Relaxed structures from a DFT study of these cases:
- a single Cu adatom on bare TiN(111), ending in Ti
- a 2-atom Cu cluster on bare TiN(111), ending in Ti
- a 3-atom Cu cluster on bare TiN(111), ending in Ti
- a 4-atom Cu cluster on bare TiN(111), ending in Ti
- a 5-atom Cu cluster on bare TiN(111), ending in Ti
- a 6-atom Cu cluster on bare TiN(111), ending in Ti

They can include metastable forms and reference structures, such as a clean host or a free molecule. Learned potentials proposed many of the starting structures, and made any amorphous part.

A slab (Cu3N36O12Ti48, net moment 2.4 μB), relaxed in PBEsol with the first 48 atoms held:
99
Lattice="10.3475 0 0 -5.1737 8.9612 0 0 0 26.7" pbc="T T F"
O 1.725 0 2
O 6.898 0 2
O -0.862 1.494 2
O 4.311 1.494 2
O 1.725 2.987 2
O 6.898 2.987 2
O -0.862 4.481 2
O 4.311 4.481 2
O -3.449 5.974 2
O 1.725 5.974 2
O -0.862 7.468 2
O 4.311 7.468 2
Ti 3.449 0 2.95
Ti 8.623 0 2.95
Ti 0.862 1.494 2.95
Ti 6.036 1.494 2.95
Ti -1.725 2.987 2.95
Ti 3.449 2.987 2.95
Ti 0.862 4.481 2.95
Ti 6.036 4.481 2.95
Ti -1.725 5.974 2.95
Ti 3.449 5.974 2.95
Ti -4.312 7.468 2.95
Ti 0.862 7.468 2.95
N 0 0 4.17
N 5.174 0 4.17
N 2.587 1.494 4.17
N 7.761 1.494 4.17
N 0 2.987 4.17
N 5.174 2.987 4.17
N -2.587 4.481 4.17
N 2.587 4.481 4.17
N 0 5.974 4.17
N 5.174 5.974 4.17
N -2.587 7.468 4.17
N 2.587 7.468 4.17
Ti 1.725 0 5.389
Ti 6.898 0 5.389
Ti -0.862 1.494 5.389
Ti 4.311 1.494 5.389
Ti 1.725 2.987 5.389
Ti 6.898 2.987 5.389
Ti -0.862 4.481 5.389
Ti 4.311 4.481 5.389
Ti -3.449 5.974 5.389
Ti 1.725 5.974 5.389
Ti -0.862 7.468 5.389
Ti 4.311 7.468 5.389
N 3.45 0.002 6.614
N 8.628 0.008 6.609
N 0.867 1.502 6.613
N 6.042 1.489 6.612
N -1.723 2.989 6.614
N 3.454 2.984 6.609
N 0.857 4.483 6.609
N 6.041 4.477 6.609
N -1.731 5.977 6.612
N 3.45 5.977 6.606
N -4.308 7.476 6.609
N 0.857 7.47 6.609
Ti 0.009 0.016 7.837
Ti 5.177 -0.001 7.849
Ti 2.589 1.498 7.849
Ti 7.763 1.491 7.849
Ti 0.003 2.991 7.849
Ti 5.183 2.974 7.836
Ti 2.582 4.472 7.822
Ti 7.758 4.483 7.849
Ti -0.017 5.976 7.837
Ti 5.187 5.975 7.823
Ti -2.59 7.469 7.849
Ti 2.581 7.479 7.823
N 4.322 4.471 9.012
N 1.711 5.978 9.013
N 4.321 7.484 9.012
N 1.727 0.008 9.073
N 6.901 0.003 9.079
N -0.857 1.5 9.073
N 4.316 1.494 9.074
N 1.727 2.991 9.079
N 6.902 2.985 9.075
N -0.864 4.485 9.074
N -3.448 5.978 9.079
N -0.866 7.47 9.075
Ti 3.452 0.006 10.15
Ti -1.721 2.993 10.15
Ti 3.452 5.98 10.102
Ti 0.868 7.453 10.15
Ti 0.867 1.502 10.16
Ti 6.04 1.497 10.158
Ti 3.471 3.008 10.15
Ti 0.87 4.51 10.151
Ti 6.021 4.478 10.15
Ti -1.724 5.979 10.159
Ti 6.019 7.483 10.152
Ti 3.471 8.954 10.153
Cu 4.197 4.698 12.064
Cu 1.971 5.987 12.064
Cu 4.198 7.266 12.065

A slab (Cu3N36O12Ti48, net moment 1.5 μB), relaxed in PBEsol with the first 48 atoms held:
99
Lattice="10.3475 0 0 -5.1737 8.9612 0 0 0 26.7" pbc="T T F"
O 1.725 0 2
O 6.898 0 2
O -0.862 1.494 2
O 4.311 1.494 2
O 1.725 2.987 2
O 6.898 2.987 2
O -0.862 4.481 2
O 4.311 4.481 2
O -3.449 5.974 2
O 1.725 5.974 2
O -0.862 7.468 2
O 4.311 7.468 2
Ti 3.449 0 2.95
Ti 8.623 0 2.95
Ti 0.862 1.494 2.95
Ti 6.036 1.494 2.95
Ti -1.725 2.987 2.95
Ti 3.449 2.987 2.95
Ti 0.862 4.481 2.95
Ti 6.036 4.481 2.95
Ti -1.725 5.974 2.95
Ti 3.449 5.974 2.95
Ti -4.312 7.468 2.95
Ti 0.862 7.468 2.95
N 0 0 4.17
N 5.174 0 4.17
N 2.587 1.494 4.17
N 7.761 1.494 4.17
N 0 2.987 4.17
N 5.174 2.987 4.17
N -2.587 4.481 4.17
N 2.587 4.481 4.17
N 0 5.974 4.17
N 5.174 5.974 4.17
N -2.587 7.468 4.17
N 2.587 7.468 4.17
Ti 1.725 0 5.389
Ti 6.898 0 5.389
Ti -0.862 1.494 5.389
Ti 4.311 1.494 5.389
Ti 1.725 2.987 5.389
Ti 6.898 2.987 5.389
Ti -0.862 4.481 5.389
Ti 4.311 4.481 5.389
Ti -3.449 5.974 5.389
Ti 1.725 5.974 5.389
Ti -0.862 7.468 5.389
Ti 4.311 7.468 5.389
N 3.446 0.003 6.61
N 8.629 0.002 6.611
N 0.858 1.495 6.613
N 6.041 1.5 6.605
N -1.721 2.995 6.612
N 3.45 2.987 6.61
N 0.864 4.479 6.611
N 6.037 4.487 6.612
N -1.725 5.979 6.61
N 3.454 5.971 6.612
N 0.867 7.465 6.605
N 6.032 7.471 6.613
Ti -0.002 0.002 7.847
Ti 5.175 0.001 7.816
Ti 2.578 1.495 7.838
Ti 7.771 1.499 7.832
Ti 0.002 2.989 7.847
Ti 5.176 2.995 7.831
Ti -2.59 4.491 7.842
Ti 2.585 4.474 7.841
Ti 0.002 5.968 7.831
Ti 5.176 5.975 7.847
Ti -2.596 7.47 7.839
Ti 2.596 7.465 7.832
N 6.921 0.004 9.027
N 4.305 1.497 9.045
N -0.869 7.473 9.045
N 1.721 0.004 9.066
N -0.862 1.499 9.072
N 1.719 2.986 9.068
N 6.91 3.003 9.051
N -0.863 4.482 9.067
N 4.312 4.486 9.067
N 1.736 5.966 9.052
N 6.892 5.982 9.068
N 4.312 7.469 9.072
Ti 0.866 1.501 10.144
Ti 6.045 1.489 10.103
Ti 3.459 2.987 10.148
Ti -1.715 5.988 10.148
Ti -4.309 7.474 10.145
Ti 0.872 7.486 10.103
Ti 3.465 0.007 10.16
Ti 8.621 0.005 10.153
Ti -1.727 2.999 10.161
Ti 0.861 4.503 10.16
Ti 6.034 4.473 10.162
Ti 3.447 5.973 10.16
Cu 5.277 0.006 12.033
Cu 5.189 2.694 12.03
Cu 0.014 6.278 12.03

A slab (Cu3N36O12Ti48, net moment 4.2 μB), relaxed in PBEsol with the first 48 atoms held:
99
Lattice="10.3475 0 0 -5.1737 8.9612 0 0 0 26.7" pbc="T T F"
O 1.725 0 2
O 6.898 0 2
O -0.862 1.494 2
O 4.311 1.494 2
O 1.725 2.987 2
O 6.898 2.987 2
O -0.862 4.481 2
O 4.311 4.481 2
O -3.449 5.974 2
O 1.725 5.974 2
O -0.862 7.468 2
O 4.311 7.468 2
Ti 3.449 0 2.95
Ti 8.623 0 2.95
Ti 0.862 1.494 2.95
Ti 6.036 1.494 2.95
Ti -1.725 2.987 2.95
Ti 3.449 2.987 2.95
Ti 0.862 4.481 2.95
Ti 6.036 4.481 2.95
Ti -1.725 5.974 2.95
Ti 3.449 5.974 2.95
Ti -4.312 7.468 2.95
Ti 0.862 7.468 2.95
N 0 0 4.17
N 5.174 0 4.17
N 2.587 1.494 4.17
N 7.761 1.494 4.17
N 0 2.987 4.17
N 5.174 2.987 4.17
N -2.587 4.481 4.17
N 2.587 4.481 4.17
N 0 5.974 4.17
N 5.174 5.974 4.17
N -2.587 7.468 4.17
N 2.587 7.468 4.17
Ti 1.725 0 5.389
Ti 6.898 0 5.389
Ti -0.862 1.494 5.389
Ti 4.311 1.494 5.389
Ti 1.725 2.987 5.389
Ti 6.898 2.987 5.389
Ti -0.862 4.481 5.389
Ti 4.311 4.481 5.389
Ti -3.449 5.974 5.389
Ti 1.725 5.974 5.389
Ti -0.862 7.468 5.389
Ti 4.311 7.468 5.389
N 8.621 0.003 6.616
N 0.862 1.493 6.608
N 6.034 1.491 6.616
N 3.45 2.987 6.608
N 8.613 2.987 6.612
N 0.862 4.482 6.608
N 6.034 4.483 6.616
N -1.726 5.971 6.616
N 3.454 5.983 6.613
N -4.308 7.468 6.616
N 0.865 7.468 6.616
N -1.72 8.953 6.612
Ti 2.592 1.484 7.829
Ti 7.754 1.496 7.849
Ti -0.011 2.987 7.829
Ti 5.175 2.987 7.84
Ti 2.592 4.49 7.828
Ti 7.753 4.477 7.849
Ti -0.001 5.975 7.84
Ti 5.174 5.982 7.849
Ti -2.581 7.463 7.849
Ti 2.593 7.472 7.849
Ti 0 8.953 7.849
Ti 5.173 8.96 7.84
N 1.724 2.987 9.037
N 6.898 0 9.081
N 4.319 1.482 9.055
N 9.471 1.493 9.055
N 6.889 2.987 9.074
N -0.876 4.481 9.055
N 4.319 4.493 9.054
N -3.449 5.974 9.081
N 1.731 5.987 9.054
N -0.858 7.459 9.075
N 4.316 7.476 9.074
N -3.443 8.949 9.055
Ti 0.863 1.494 10.128
Ti 3.448 2.987 10.128
Ti 0.863 4.479 10.128
Ti 3.441 0.014 10.156
Ti 8.632 0.006 10.16
Ti 6.026 1.498 10.161
Ti -1.708 2.987 10.156
Ti 6.026 4.476 10.16
Ti -1.716 5.968 10.161
Ti 3.441 5.96 10.156
Ti -4.311 7.479 10.16
Ti 0.863 7.457 10.16
Cu 2.467 1.703 12.056
Cu 0.24 2.988 12.056
Cu 2.466 4.273 12.056

A slab (Cu3N36O12Ti48, net moment 4 μB), relaxed in PBEsol with the first 48 atoms held:
99
Lattice="10.3475 0 0 -5.1737 8.9612 0 0 0 26.7" pbc="T T F"
O 1.725 0 2
O 6.898 0 2
O -0.862 1.494 2
O 4.311 1.494 2
O 1.725 2.987 2
O 6.898 2.987 2
O -0.862 4.481 2
O 4.311 4.481 2
O -3.449 5.974 2
O 1.725 5.974 2
O -0.862 7.468 2
O 4.311 7.468 2
Ti 3.449 0 2.95
Ti 8.623 0 2.95
Ti 0.862 1.494 2.95
Ti 6.036 1.494 2.95
Ti -1.725 2.987 2.95
Ti 3.449 2.987 2.95
Ti 0.862 4.481 2.95
Ti 6.036 4.481 2.95
Ti -1.725 5.974 2.95
Ti 3.449 5.974 2.95
Ti -4.312 7.468 2.95
Ti 0.862 7.468 2.95
N 0 0 4.17
N 5.174 0 4.17
N 2.587 1.494 4.17
N 7.761 1.494 4.17
N 0 2.987 4.17
N 5.174 2.987 4.17
N -2.587 4.481 4.17
N 2.587 4.481 4.17
N 0 5.974 4.17
N 5.174 5.974 4.17
N -2.587 7.468 4.17
N 2.587 7.468 4.17
Ti 1.725 0 5.389
Ti 6.898 0 5.389
Ti -0.862 1.494 5.389
Ti 4.311 1.494 5.389
Ti 1.725 2.987 5.389
Ti 6.898 2.987 5.389
Ti -0.862 4.481 5.389
Ti 4.311 4.481 5.389
Ti -3.449 5.974 5.389
Ti 1.725 5.974 5.389
Ti -0.862 7.468 5.389
Ti 4.311 7.468 5.389
N 3.44 0.001 6.612
N 8.622 0.002 6.605
N 0.865 1.5 6.612
N 6.033 1.497 6.61
N -1.72 2.993 6.613
N 3.452 2.985 6.615
N 0.867 4.481 6.614
N 6.039 4.478 6.614
N -1.724 5.973 6.614
N 3.453 5.967 6.611
N 0.857 7.466 6.607
N 6.034 7.464 6.61
Ti 0.005 0.006 7.828
Ti 5.162 0.002 7.832
Ti 2.582 1.493 7.847
Ti 7.76 1.504 7.829
Ti 0.009 2.993 7.846
Ti 5.178 2.989 7.846
Ti -2.584 4.481 7.849
Ti 2.594 4.477 7.849
Ti 0.001 5.971 7.838
Ti 5.177 5.966 7.842
Ti -2.593 7.468 7.84
Ti 2.584 7.458 7.822
N 6.882 0.005 9.029
N -0.854 1.51 9.047
N 4.315 7.46 9.046
N 1.717 0 9.063
N 4.311 1.493 9.069
N 1.731 2.993 9.078
N 6.905 2.998 9.066
N -0.863 4.48 9.075
N 4.312 4.477 9.074
N -3.443 5.965 9.069
N 1.735 5.957 9.056
N -0.877 7.469 9.053
Ti 8.615 0.002 10.102
Ti 0.868 7.468 10.118
Ti 6.028 7.475 10.146
Ti 0.852 1.479 10.158
Ti 6.04 1.486 10.153
Ti 3.457 2.982 10.16
Ti 8.624 2.98 10.159
Ti 0.865 4.485 10.161
Ti 6.035 4.479 10.154
Ti -1.72 5.984 10.158
Ti 3.443 5.992 10.168
Ti -1.72 8.956 10.165
Cu 0.175 8.836 12.033
Cu 4.923 8.83 12.033
Cu 2.532 7.764 12.055

A slab (Cu3N36O12Ti48, net moment 6.2 μB), relaxed in r2SCAN+rVV10 with the first 48 atoms held:
99
Lattice="10.3475 0 0 -5.1737 8.9612 0 0 0 26.7" pbc="T T F"
O 1.725 0 2
O 6.898 0 2
O -0.862 1.494 2
O 4.311 1.494 2
O 1.725 2.987 2
O 6.898 2.987 2
O -0.862 4.481 2
O 4.311 4.481 2
O -3.449 5.974 2
O 1.725 5.974 2
O -0.862 7.468 2
O 4.311 7.468 2
Ti 3.449 0 2.95
Ti 8.623 0 2.95
Ti 0.862 1.494 2.95
Ti 6.036 1.494 2.95
Ti -1.725 2.987 2.95
Ti 3.449 2.987 2.95
Ti 0.862 4.481 2.95
Ti 6.036 4.481 2.95
Ti -1.725 5.974 2.95
Ti 3.449 5.974 2.95
Ti -4.312 7.468 2.95
Ti 0.862 7.468 2.95
N 0 0 4.17
N 5.174 0 4.17
N 2.587 1.494 4.17
N 7.761 1.494 4.17
N 0 2.987 4.17
N 5.174 2.987 4.17
N -2.587 4.481 4.17
N 2.587 4.481 4.17
N 0 5.974 4.17
N 5.174 5.974 4.17
N -2.587 7.468 4.17
N 2.587 7.468 4.17
Ti 1.725 0 5.389
Ti 6.898 0 5.389
Ti -0.862 1.494 5.389
Ti 4.311 1.494 5.389
Ti 1.725 2.987 5.389
Ti 6.898 2.987 5.389
Ti -0.862 4.481 5.389
Ti 4.311 4.481 5.389
Ti -3.449 5.974 5.389
Ti 1.725 5.974 5.389
Ti -0.862 7.468 5.389
Ti 4.311 7.468 5.389
N 8.621 0.002 6.629
N 0.862 1.493 6.621
N 6.035 1.492 6.629
N 3.45 2.987 6.621
N 8.616 2.987 6.627
N 0.862 4.482 6.621
N 6.035 4.483 6.629
N -1.726 5.972 6.629
N 3.453 5.981 6.627
N -4.309 7.467 6.629
N 0.865 7.468 6.629
N -1.721 8.955 6.627
Ti 2.589 1.489 7.851
Ti 7.756 1.495 7.87
Ti -0.005 2.987 7.851
Ti 5.177 2.987 7.86
Ti 2.59 4.486 7.851
Ti 7.756 4.48 7.87
Ti -0.002 5.977 7.861
Ti 5.175 5.979 7.87
Ti -2.584 7.464 7.87
Ti 2.59 7.471 7.87
Ti 0.001 8.957 7.87
Ti 5.172 8.958 7.86
N 6.898 0 9.101
N 4.317 1.483 9.072
N 9.473 1.494 9.072
N 1.725 2.987 9.069
N 6.893 2.987 9.087
N -0.874 4.48 9.072
N 4.317 4.492 9.072
N -3.449 5.974 9.101
N 1.731 5.984 9.072
N -0.86 7.463 9.087
N 4.314 7.473 9.087
N -3.443 8.951 9.072
Ti 3.441 0.014 10.209
Ti 8.637 0.005 10.223
Ti 0.858 1.486 10.181
Ti 6.025 1.504 10.223
Ti -1.709 2.987 10.209
Ti 3.458 2.987 10.182
Ti 0.858 4.488 10.182
Ti 6.025 4.471 10.223
Ti -1.711 5.969 10.223
Ti 3.441 5.961 10.209
Ti -4.314 7.483 10.223
Ti 0.86 7.453 10.223
Cu 2.465 1.705 12.108
Cu 0.243 2.987 12.108
Cu 2.465 4.27 12.108

A slab (Cu3N36O12Ti48, net moment 5.3 μB), relaxed in RPBE with the first 48 atoms held:
99
Lattice="10.3475 0 0 -5.1737 8.9612 0 0 0 26.7" pbc="T T F"
O 1.725 0 2
O 6.898 0 2
O -0.862 1.494 2
O 4.311 1.494 2
O 1.725 2.987 2
O 6.898 2.987 2
O -0.862 4.481 2
O 4.311 4.481 2
O -3.449 5.974 2
O 1.725 5.974 2
O -0.862 7.468 2
O 4.311 7.468 2
Ti 3.449 0 2.95
Ti 8.623 0 2.95
Ti 0.862 1.494 2.95
Ti 6.036 1.494 2.95
Ti -1.725 2.987 2.95
Ti 3.449 2.987 2.95
Ti 0.862 4.481 2.95
Ti 6.036 4.481 2.95
Ti -1.725 5.974 2.95
Ti 3.449 5.974 2.95
Ti -4.312 7.468 2.95
Ti 0.862 7.468 2.95
N 0 0 4.17
N 5.174 0 4.17
N 2.587 1.494 4.17
N 7.761 1.494 4.17
N 0 2.987 4.17
N 5.174 2.987 4.17
N -2.587 4.481 4.17
N 2.587 4.481 4.17
N 0 5.974 4.17
N 5.174 5.974 4.17
N -2.587 7.468 4.17
N 2.587 7.468 4.17
Ti 1.725 0 5.389
Ti 6.898 0 5.389
Ti -0.862 1.494 5.389
Ti 4.311 1.494 5.389
Ti 1.725 2.987 5.389
Ti 6.898 2.987 5.389
Ti -0.862 4.481 5.389
Ti 4.311 4.481 5.389
Ti -3.449 5.974 5.389
Ti 1.725 5.974 5.389
Ti -0.862 7.468 5.389
Ti 4.311 7.468 5.389
N 8.622 0.002 6.662
N 0.862 1.493 6.655
N 6.035 1.492 6.661
N 3.45 2.987 6.655
N 8.618 2.987 6.66
N 0.862 4.481 6.655
N 6.035 4.483 6.662
N -1.725 5.972 6.661
N 3.452 5.979 6.66
N -4.309 7.468 6.662
N 0.865 7.468 6.662
N -1.722 8.957 6.66
Ti 2.588 1.491 7.91
Ti 7.757 1.497 7.922
Ti -0.003 2.987 7.91
Ti 5.175 2.987 7.915
Ti 2.589 4.484 7.91
Ti 7.757 4.478 7.922
Ti -0.001 5.976 7.915
Ti 5.173 5.979 7.922
Ti -2.582 7.466 7.922
Ti 2.591 7.47 7.922
Ti 0 8.957 7.922
Ti 5.173 8.96 7.915
N 6.898 0 9.177
N 4.318 1.484 9.155
N 9.474 1.493 9.155
N 1.725 2.987 9.157
N 6.89 2.987 9.166
N -0.873 4.481 9.155
N 4.318 4.49 9.155
N -3.449 5.974 9.177
N 1.73 5.985 9.155
N -0.858 7.46 9.166
N 4.316 7.476 9.166
N -3.444 8.951 9.155
Ti 3.445 0.008 10.296
Ti 8.632 0.004 10.311
Ti 0.86 1.49 10.286
Ti 6.028 1.5 10.311
Ti -1.715 2.987 10.297
Ti 3.454 2.988 10.286
Ti 0.86 4.485 10.286
Ti 6.028 4.475 10.311
Ti -1.715 5.97 10.311
Ti 3.445 5.966 10.296
Ti -4.313 7.478 10.311
Ti 0.861 7.458 10.311
Cu 2.494 1.656 12.289
Cu 0.187 2.988 12.289
Cu 2.494 4.32 12.289

A slab (Cu4N36O12Ti48), relaxed in PBEsol with the first 48 atoms held:
100
Lattice="10.3475 0 0 -5.1737 8.9612 0 0 0 26.7" pbc="T T F"
O 1.725 0 2
O 6.898 0 2
O -0.862 1.494 2
O 4.311 1.494 2
O 1.725 2.987 2
O 6.898 2.987 2
O -0.862 4.481 2
O 4.311 4.481 2
O -3.449 5.974 2
O 1.725 5.974 2
O -0.862 7.468 2
O 4.311 7.468 2
Ti 3.449 0 2.95
Ti 8.623 0 2.95
Ti 0.862 1.494 2.95
Ti 6.036 1.494 2.95
Ti -1.725 2.987 2.95
Ti 3.449 2.987 2.95
Ti 0.862 4.481 2.95
Ti 6.036 4.481 2.95
Ti -1.725 5.974 2.95
Ti 3.449 5.974 2.95
Ti -4.312 7.468 2.95
Ti 0.862 7.468 2.95
N 0 0 4.17
N 5.174 0 4.17
N 2.587 1.494 4.17
N 7.761 1.494 4.17
N 0 2.987 4.17
N 5.174 2.987 4.17
N -2.587 4.481 4.17
N 2.587 4.481 4.17
N 0 5.974 4.17
N 5.174 5.974 4.17
N -2.587 7.468 4.17
N 2.587 7.468 4.17
Ti 1.725 0 5.389
Ti 6.898 0 5.389
Ti -0.862 1.494 5.389
Ti 4.311 1.494 5.389
Ti 1.725 2.987 5.389
Ti 6.898 2.987 5.389
Ti -0.862 4.481 5.389
Ti 4.311 4.481 5.389
Ti -3.449 5.974 5.389
Ti 1.725 5.974 5.389
Ti -0.862 7.468 5.389
Ti 4.311 7.468 5.389
N 3.445 0.004 6.603
N 8.619 0.006 6.61
N 0.86 1.497 6.611
N 6.04 1.502 6.61
N -1.722 2.991 6.613
N 3.456 2.99 6.611
N 0.869 4.476 6.611
N 6.041 4.487 6.614
N -1.725 5.971 6.608
N 3.453 5.972 6.612
N 0.864 7.465 6.604
N 6.029 7.471 6.609
Ti 5.173 0.005 7.816
Ti 10.337 0.007 7.84
Ti 2.584 1.499 7.831
Ti 7.763 1.502 7.841
Ti 0.001 2.985 7.849
Ti 5.183 3 7.845
Ti -2.581 4.48 7.846
Ti 2.6 4.48 7.843
Ti 0 5.96 7.829
Ti 5.169 5.975 7.846
Ti -2.595 7.464 7.826
Ti 2.591 7.463 7.83
N 1.708 0.004 9.048
N 6.901 0.011 9.046
N 4.325 1.515 9.043
N -0.872 7.452 9.021
N -0.86 1.505 9.073
N 1.727 2.991 9.07
N 6.9 2.993 9.079
N -0.853 4.474 9.074
N 4.324 4.488 9.078
N -3.449 5.979 9.066
N 1.732 5.962 9.055
N 4.306 7.473 9.068
Ti 3.459 0 10.106
Ti 8.612 0.003 10.147
Ti -1.72 2.993 10.147
Ti 0.85 7.476 10.104
Ti 0.884 1.494 10.168
Ti 6.028 1.478 10.173
Ti 3.455 2.982 10.153
Ti 0.875 4.483 10.159
Ti 6.047 4.497 10.156
Ti -1.724 5.99 10.154
Ti 3.442 5.997 10.163
Ti -4.302 7.48 10.166
Cu 2.301 7.647 12.036
Cu 2.833 1.271 12.065
Cu -2.446 7.671 12.057
Cu -0.112 8.788 12.073

A slab (Cu4N36O12Ti48, net moment 2.3 μB), relaxed in PBEsol with the first 48 atoms held:
100
Lattice="10.3475 0 0 -5.1737 8.9612 0 0 0 26.7" pbc="T T F"
O 1.725 0 2
O 6.898 0 2
O -0.862 1.494 2
O 4.311 1.494 2
O 1.725 2.987 2
O 6.898 2.987 2
O -0.862 4.481 2
O 4.311 4.481 2
O -3.449 5.974 2
O 1.725 5.974 2
O -0.862 7.468 2
O 4.311 7.468 2
Ti 3.449 0 2.95
Ti 8.623 0 2.95
Ti 0.862 1.494 2.95
Ti 6.036 1.494 2.95
Ti -1.725 2.987 2.95
Ti 3.449 2.987 2.95
Ti 0.862 4.481 2.95
Ti 6.036 4.481 2.95
Ti -1.725 5.974 2.95
Ti 3.449 5.974 2.95
Ti -4.312 7.468 2.95
Ti 0.862 7.468 2.95
N 0 0 4.17
N 5.174 0 4.17
N 2.587 1.494 4.17
N 7.761 1.494 4.17
N 0 2.987 4.17
N 5.174 2.987 4.17
N -2.587 4.481 4.17
N 2.587 4.481 4.17
N 0 5.974 4.17
N 5.174 5.974 4.17
N -2.587 7.468 4.17
N 2.587 7.468 4.17
Ti 1.725 0 5.389
Ti 6.898 0 5.389
Ti -0.862 1.494 5.389
Ti 4.311 1.494 5.389
Ti 1.725 2.987 5.389
Ti 6.898 2.987 5.389
Ti -0.862 4.481 5.389
Ti 4.311 4.481 5.389
Ti -3.449 5.974 5.389
Ti 1.725 5.974 5.389
Ti -0.862 7.468 5.389
Ti 4.311 7.468 5.389
N 3.444 0.002 6.61
N 8.627 0.009 6.61
N 0.863 1.496 6.615
N 6.041 1.501 6.61
N -1.719 2.997 6.613
N 3.455 2.982 6.613
N 0.867 4.478 6.61
N 6.038 4.483 6.615
N -1.73 5.977 6.61
N 3.454 5.971 6.61
N 0.864 7.47 6.608
N 6.028 7.47 6.613
Ti 5.168 0.013 7.826
Ti 10.344 0.001 7.85
Ti 7.772 1.513 7.836
Ti 0.002 2.992 7.85
Ti 2.598 4.464 7.836
Ti -0.005 5.965 7.826
Ti -2.607 7.47 7.836
Ti 2.601 7.469 7.826
Ti 2.59 1.492 7.85
Ti 5.176 2.985 7.85
Ti -2.584 4.485 7.85
Ti 5.171 5.976 7.85
N 6.907 0.015 9.001
N 1.733 5.968 9.001
N -0.872 7.472 9.001
N 1.722 0.002 9.075
N -0.86 1.501 9.075
N 4.315 1.495 9.078
N 1.729 2.989 9.075
N 6.904 2.993 9.074
N -0.859 4.487 9.078
N 4.314 4.479 9.075
N -3.45 5.979 9.075
N 4.31 7.471 9.078
Ti 0.865 1.499 10.147
Ti 6.039 4.486 10.147
Ti 0.866 7.474 10.112
Ti 8.594 0.013 10.153
Ti 6.062 1.475 10.154
Ti -1.717 3.001 10.157
Ti 3.457 2.985 10.157
Ti 0.887 4.513 10.152
Ti -1.709 6.012 10.152
Ti 3.421 5.974 10.152
Ti 6.03 7.472 10.156
Ti -1.71 8.937 10.152
Cu 1.612 6.19 12.115
Cu -0.617 7.478 12.116
Cu 1.612 8.763 12.116
Cu 0.868 7.474 13.961

A slab (Cu4N36O12Ti48, net moment 3.1 μB), relaxed in PBEsol with the first 48 atoms held:
100
Lattice="10.3475 0 0 -5.1737 8.9612 0 0 0 26.7" pbc="T T F"
O 1.725 0 2
O 6.898 0 2
O -0.862 1.494 2
O 4.311 1.494 2
O 1.725 2.987 2
O 6.898 2.987 2
O -0.862 4.481 2
O 4.311 4.481 2
O -3.449 5.974 2
O 1.725 5.974 2
O -0.862 7.468 2
O 4.311 7.468 2
Ti 3.449 0 2.95
Ti 8.623 0 2.95
Ti 0.862 1.494 2.95
Ti 6.036 1.494 2.95
Ti -1.725 2.987 2.95
Ti 3.449 2.987 2.95
Ti 0.862 4.481 2.95
Ti 6.036 4.481 2.95
Ti -1.725 5.974 2.95
Ti 3.449 5.974 2.95
Ti -4.312 7.468 2.95
Ti 0.862 7.468 2.95
N 0 0 4.17
N 5.174 0 4.17
N 2.587 1.494 4.17
N 7.761 1.494 4.17
N 0 2.987 4.17
N 5.174 2.987 4.17
N -2.587 4.481 4.17
N 2.587 4.481 4.17
N 0 5.974 4.17
N 5.174 5.974 4.17
N -2.587 7.468 4.17
N 2.587 7.468 4.17
Ti 1.725 0 5.389
Ti 6.898 0 5.389
Ti -0.862 1.494 5.389
Ti 4.311 1.494 5.389
Ti 1.725 2.987 5.389
Ti 6.898 2.987 5.389
Ti -0.862 4.481 5.389
Ti 4.311 4.481 5.389
Ti -3.449 5.974 5.389
Ti 1.725 5.974 5.389
Ti -0.862 7.468 5.389
Ti 4.311 7.468 5.389
N 3.441 0.002 6.613
N 8.629 0.01 6.607
N 0.867 1.504 6.613
N 6.038 1.495 6.612
N -1.718 2.996 6.613
N 3.456 2.983 6.614
N 0.864 4.483 6.613
N 6.041 4.474 6.613
N -1.732 5.978 6.613
N 3.454 5.97 6.607
N -4.311 7.47 6.612
N 0.856 7.47 6.607
Ti 0.011 0.014 7.833
Ti 5.159 0.004 7.833
Ti 7.767 1.51 7.833
Ti 2.594 4.466 7.833
Ti -0.016 5.973 7.833
Ti 5.184 5.963 7.834
Ti 2.588 7.47 7.813
Ti 2.587 1.495 7.855
Ti 0.006 2.998 7.854
Ti 5.18 2.981 7.854
Ti -2.586 4.482 7.855
Ti -2.596 7.47 7.854
N 6.9 0.005 9.002
N 1.726 5.977 9.001
N 4.315 7.472 9.002
N 1.723 0.008 9.082
N -0.853 1.511 9.062
N 4.311 1.493 9.081
N 1.731 2.991 9.081
N 6.905 2.99 9.082
N -0.862 4.489 9.081
N 4.321 4.471 9.062
N -3.449 5.973 9.081
N -0.875 7.471 9.062
Ti 8.629 0.011 10.116
Ti 3.456 5.976 10.116
Ti 0.861 7.475 10.116
Ti 3.447 0.001 10.16
Ti 0.865 1.508 10.16
Ti 6.067 1.454 10.158
Ti -1.714 2.996 10.161
Ti 3.459 2.991 10.16
Ti 0.892 4.533 10.158
Ti 6.038 4.479 10.16
Ti -1.726 5.984 10.16
Ti 5.986 7.474 10.158
Cu 1.853 6.193 12.1
Cu 4.074 7.475 12.103
Cu 1.853 8.757 12.103
Cu 2.592 7.471 13.96
